Relaxed structures from a DFT study of these cases:
- an inhibitor layer of butanal (bound by butanal → C4H8O*) on amorphous Al2O3 with 7.2 OH per nm²
- a full inhibitor layer of butanal (bound by butanal → C4H8O*) on amorphous Al2O3 with 7.2 OH per nm²

They can include metastable forms and reference structures, such as a clean host or a free molecule. Learned potentials proposed many of the starting structures, and made any amorphous part.

A slab (Al36C16H46O65), relaxed in r2SCAN+rVV10 with the first 52 atoms held:
163
Lattice="10.3634 0 0 -0.0736 10.699 0 0 0 30" pbc="T T F"
H 0.559 4.656 6
H 9.607 0.713 6.199
H 5.632 10.403 6.731
O 0.467 5.129 6.829
O 9.748 10.666 6.761
H 9.216 6.821 7.071
O 5.081 10.394 7.52
H 5.85 3.325 7.611
H 1.074 0.032 7.696
O 8.667 6.339 7.703
O 9.895 2.857 7.856
O 7.309 9.059 7.923
O 7.394 1.112 8.008
O 5.21 2.731 8.013
O 2.407 3.369 8.13
Al 9.449 4.684 8.081
Al 1.776 5.05 8.104
O 2.843 6.349 8.106
Al 8.641 10.293 8.097
O 1.708 0.529 8.281
Al 1.059 2.227 8.485
Al 5.694 1.061 8.626
O 7.882 4.029 8.639
O 9.609 8.793 8.656
Al 8.473 2.212 8.85
Al 5.698 9.097 8.78
Al 8.071 7.672 8.858
O 3.776 9.044 9.201
Al 3.864 3.176 9.336
O 0.419 4.942 9.326
O 9.387 0.712 9.424
Al 3.141 7.388 9.432
O 4.031 1.361 9.509
O 6.329 7.542 9.528
Al 2.936 10.63 9.5
O 5.972 10.427 9.972
Al 6.879 4.149 10.114
O 0.801 2.328 10.245
O 5.134 4.168 10.174
Al 10.305 8.272 10.16
O 1.593 7.613 10.329
O 9.011 7.104 10.36
O 7.605 2.534 10.503
O 2.728 4.054 10.619
Al 0.226 0.58 10.739
O 4.096 6.629 10.674
Al 0.954 4.024 10.781
O 1.936 10.629 10.955
O 7.274 5.504 11.122
Al 5.875 6.843 11.183
O 9.971 9.604 11.252
Al 4.009 4.947 11.604
Al 5.91 10.142 11.645
Al 8.885 5.906 11.696
O 10.009 4.5 11.91
Al 8.051 1.854 12.097
Al 2.047 7.212 12.069
O 6.381 8.465 12.189
O 9.749 1.265 12.281
O 4.409 10.57 12.517
O 6.879 0.623 12.571
O 5.286 5.942 12.575
Al 2.582 10.423 12.647
O 2.518 5.625 12.679
O 0.345 7.436 12.655
O 4.546 3.555 12.761
O 2.795 8.57 12.944
Al 10.156 9.121 12.881
O 7.739 3.166 13.232
O 2.336 1.453 13.38
O 8.604 5.955 13.484
O 0.956 10.205 13.526
Al 0.458 1.177 13.759
Al 3.546 2.603 13.846
Al 6.067 3.369 13.796
Al 9.483 4.298 13.828
Al 7.138 8.497 13.842
O 8.874 8.635 13.918
Al 5.403 0.275 14.019
O 0.169 2.854 14.271
Al 5.25 6.153 14.259
Al 9.975 6.953 14.329
O 0.491 5.408 14.45
O 5.095 1.923 14.501
Al 2.243 5.478 14.554
O 3.672 6.715 14.717
Al 2.971 8.341 14.734
O 6.629 9.984 14.719
O 6.074 4.736 14.901
O 6.538 7.204 14.854
O 2.937 3.832 14.978
O 3.894 9.915 14.974
H 0.282 2.938 15.242
O 1.222 7.901 15.156
O 9.719 0.527 15.302
O 8.615 4.266 15.502
Al 7.586 5.762 15.532
Al 7.99 0.008 15.756
O 9.055 6.897 15.897
H 4.001 10.089 15.934
H 1.083 7.756 16.101
O 7.398 1.539 16.284
H 8.83 7.762 16.286
H 1.315 10.207 16.275
Al 8.42 2.893 16.547
C 2.712 4.09 16.462
O 2.356 5.403 16.482
H 1.959 1.153 16.596
C 10.191 0.905 16.655
H 1.878 3.426 16.734
H 5.313 8.032 16.7
O 10.068 2.274 16.848
H 4.78 4.378 16.815
C 1.234 0.388 16.903
H 3.119 7.032 16.893
O 3.259 8.023 16.883
H 7.304 8.774 16.904
O 8.05 9.381 16.925
H 4.253 2.709 17.031
C 3.98 3.755 17.222
O 6.98 5.789 17.256
H 9.528 0.379 17.355
C 4.547 8.311 17.436
O 4.526 9.732 17.583
H 5.441 10.041 17.642
H 9.634 5.367 17.722
H 6.712 3.306 18.096
O 7.621 3.635 18.057
H 1.065 8.565 18.213
C 7.568 5.216 18.289
C 1.421 0.009 18.376
H 4.907 6.534 18.515
H 9.928 9.44 18.526
C 9.006 5.578 18.593
H 2.413 10.603 18.582
C 3.815 3.999 18.721
H 9.012 6.67 18.699
C 4.783 7.596 18.745
C 0.633 9.413 18.752
H 3.415 5.007 18.866
H 1.056 0.83 19.001
H 1.911 2.994 18.994
H 5.761 7.93 19.115
H 4.802 3.998 19.202
H 6.947 5.255 19.198
H 3.316 1.974 19.299
C 2.919 2.985 19.415
H 1.249 5.472 19.356
H 2.753 7.428 19.424
H 9.695 3.858 19.686
C 9.579 4.934 19.846
C 3.706 7.811 19.798
H 0.747 9.206 19.818
H 3.563 8.882 19.963
C 0.561 5.554 20.202
H 0.45 6.617 20.432
H 2.833 3.193 20.483
H 8.88 5.052 20.682
H 4.177 6.043 20.963
H 1.022 5.068 21.064
C 4.054 7.119 21.109
H 4.988 7.506 21.524
H 3.27 7.264 21.855
